Relaxed surfaces of CuHf6N4 (R-3m)

Miller indices refer to the conventional cell with roughly a = 3.2 Å, c = 50.1 Å. A slab's termination, or an adsorbate's site, needn't be the most stable one. Unless it was free, the lattice is the bulk crystal's, which may come from another functional.

A (0 1 -1 11) slab (5 Cu, 30 Hf and 20 N atoms), relaxed in r2SCAN:
55
Lattice="3.2079 0 0 1.604 19.7976 0 0 0 25.019" pbc="T T F"
Hf 1.605 4.612 7.409
N 3.209 3.12 7.532
N 3.208 13.886 7.584
Hf 1.605 15.432 7.574
Hf 1.605 1.596 7.905
Cu 3.208 6.826 7.93
N 3.208 10.712 7.859
Hf 1.604 12.328 7.866
N 1.604 19.793 7.868
Hf 1.604 9.158 8.078
Hf 3.207 18.267 8.052
Cu 1.604 5.728 9.714
Hf 3.209 3.473 9.904
Hf 3.209 14.112 9.918
N 1.604 1.81 10.03
N 1.604 12.471 9.967
Hf 3.208 0.21 10.194
N 1.604 9.323 10.244
Hf 3.208 10.887 10.18
N 3.208 18.396 10.243
Hf 3.208 7.714 10.426
Hf 1.604 16.714 10.357
Hf 1.604 1.935 12.288
Hf 1.604 12.631 12.255
N 3.208 0.312 12.39
N 3.208 11.01 12.422
Cu 3.208 4.074 12.509
Hf 1.604 9.434 12.524
Hf 3.208 18.511 12.495
N 3.208 7.836 12.629
N 1.604 16.934 12.597
Hf 1.604 6.212 12.731
Hf 3.207 15.314 12.764
Hf 3.208 0.434 14.593
Hf 3.208 11.23 14.662
Hf 3.208 7.937 14.825
N 1.604 9.549 14.776
Hf 1.604 17.057 14.839
N 3.208 18.622 14.775
N 1.604 6.337 14.989
Hf 3.207 4.674 15.115
Hf 1.603 13.833 15.101
N 3.208 15.474 15.052
Cu 1.604 2.419 15.305
Hf 3.208 18.786 16.941
Hf 1.604 9.678 16.967
Cu 3.208 1.321 17.089
Hf 1.603 6.551 17.114
N 3.207 8.151 17.151
Hf 3.208 15.617 17.153
N 1.604 17.232 17.16
Hf 3.207 12.513 17.445
N 1.604 14.059 17.435
N 3.207 5.028 17.487
Hf 1.603 3.535 17.61

A (01-18) slab (8 Cu, 48 Hf and 32 N atoms), relaxed in r2SCAN:
88
Lattice="6.4159 0 0 0 18.522 0 0 0 25.185" pbc="T T F"
Hf 1.612 16.028 7.655
Hf 4.804 16.028 7.655
N 0 14.593 7.81
N 3.208 14.585 7.827
Hf 1.601 13.157 8.424
Hf 4.815 13.157 8.424
N 0 11.588 8.599
N 3.208 11.585 8.573
Hf 3.208 7.348 8.769
Hf 0 7.35 8.766
Cu 0 17.685 8.755
N 1.605 5.862 8.938
N 4.811 5.862 8.938
Hf 1.606 10.132 8.962
Hf 4.81 10.132 8.962
Hf 0 4.375 9.409
Hf 3.208 4.364 9.411
N 1.611 2.798 9.566
N 4.805 2.798 9.566
Hf 3.208 1.332 9.923
Hf 0 1.379 9.925
Cu 2.003 17.498 9.953
Cu 4.413 17.498 9.953
Hf 3.208 15.099 10.137
Hf 0 15.256 10.194
N 1.577 13.609 10.536
N 4.839 13.609 10.536
Hf 0 12.093 10.904
Hf 3.208 12.075 10.9
N 1.6 10.515 11.105
N 4.816 10.515 11.105
Hf 1.603 6.306 11.253
Hf 4.813 6.306 11.253
Hf 0 8.912 11.442
Hf 3.208 8.907 11.44
N 0 4.713 11.509
N 3.208 4.708 11.507
Hf 1.598 3.175 11.876
Hf 4.818 3.175 11.876
N 0 1.587 12.08
N 3.208 1.606 12.075
Cu 3.208 16.383 12.395
Hf 1.594 18.495 12.446
Hf 4.822 18.495 12.446
Hf 1.614 14.104 12.739
Hf 4.802 14.104 12.739
Cu 0 16.217 12.79
N 0 12.471 13.11
N 3.208 12.49 13.105
Hf 1.61 10.902 13.309
Hf 4.806 10.902 13.309
Hf 0 5.17 13.745
Hf 3.208 5.165 13.743
N 0 9.369 13.678
N 3.208 9.364 13.676
Hf 1.605 7.771 13.932
Hf 4.811 7.771 13.932
N 1.608 3.562 14.08
N 4.808 3.562 14.08
Hf 0 2.002 14.285
Hf 3.208 1.984 14.281
N 1.631 0.468 14.649
N 4.785 0.468 14.649
Hf 3.208 17.343 14.991
Hf 0 17.5 15.048
Cu 1.205 15.101 15.232
Cu 5.211 15.101 15.232
Hf 0 12.745 15.262
Hf 3.208 12.698 15.26
N 1.597 11.279 15.619
N 4.819 11.279 15.619
Hf 0 9.713 15.774
Hf 3.208 9.702 15.776
Hf 1.602 3.945 16.223
Hf 4.814 3.945 16.223
N 1.603 8.215 16.247
N 4.813 8.215 16.247
Hf 0 6.729 16.416
Hf 3.208 6.727 16.419
Cu 3.208 14.914 16.43
N 0 2.493 16.612
N 3.208 2.489 16.586
Hf 1.607 0.92 16.761
Hf 4.809 0.92 16.761
N 0 18.014 17.358
N 3.208 18.006 17.375
Hf 1.596 16.571 17.53
Hf 4.82 16.571 17.53

A (0001) slab (1 Cu, 6 Hf and 4 N atoms), relaxed in r2SCAN with the first 4 atoms held:
11
Lattice="3.2079 0 0 -1.604 2.7782 0 0 0 29.9837" pbc="T T F"
Hf 0 0 12.095
N 1.604 0.926 13.377
Hf 0 1.852 14.74
Hf 0 0 17.236
Cu 0 0 7.533
Hf 1.604 0.926 9.47
N 0 1.852 10.827
N 1.604 0.926 18.609
Hf 0 1.852 19.911
N 0 0 21.156
Hf 1.604 0.926 22.48
